Relaxed crystal structures

Ir3Zn5 (Cmmm), relaxed in r2SCAN:
{"group": "Cmmm", "cell": {"a": 6.175, "b": 8.335, "c": 4.213}, "sites": [["Ir", "2a", 0, 0, 0], ["Ir", "4j", 0, 0.2587, 0.5], ["Zn", "2b", 0.5, 0, 0], ["Zn", "4e", 0.25, 0.25, 0], ["Zn", "4h", 0.2392, 0, 0.5]]}

Ir3Zn5 (Amm2), relaxed in r2SCAN:
{"group": "Amm2", "cell": {"a": 4.459, "b": 5.575, "c": 8.89}, "sites": [["Ir", "2a", 0, 0, 0], ["Zn", "2a", 0, 0, 0.4994], ["Zn", "4d", 0, 0.247, 0.2515], ["Zn", "2b", 0.5, 0, 0.175], ["Zn", "2b", 0.5, 0, 0.6791], ["Ir", "4e", 0.5, 0.2462, 0.4264]]}

Li8Mg (I4/mmm), relaxed in r2SCAN:
{"group": "I4/mmm", "cell": {"a": 9.212, "c": 4.406}, "sites": [["Li", "8h", 0.3333, 0.3333, 0], ["Li", "8i", 0.3334, 0, 0], ["Mg", "2a", 0, 0, 0]]}

Li8Mg (R-3), relaxed in r2SCAN:
{"group": "R-3", "cell": {"a": 8.477, "c": 8.99}, "sites": [["Mg", "3a", 0, 0, 0], ["Li", "6c", 0, 0, 0.3367], ["Li", "18f", 0.3443, 0.0085, 0.119]]}

Pt3Cd2In2 (R-3m), relaxed in r2SCAN:
{"group": "R-3m", "cell": {"a": 4.562, "c": 22.172}, "sites": [["Pt", "3a", 0, 0, 0], ["Pt", "6c", 0, 0, 0.2568], ["Cd", "6c", 0, 0, 0.132], ["In", "6c", 0, 0, 0.3836]]}

Pt3In4 (R-3m), relaxed in r2SCAN:
{"group": "R-3m", "cell": {"a": 4.594, "c": 22.406}, "sites": [["Pt", "3a", 0, 0, 0], ["Pt", "6c", 0, 0, 0.2482], ["In", "6c", 0, 0, 0.1272], ["In", "6c", 0, 0, 0.3776]]}
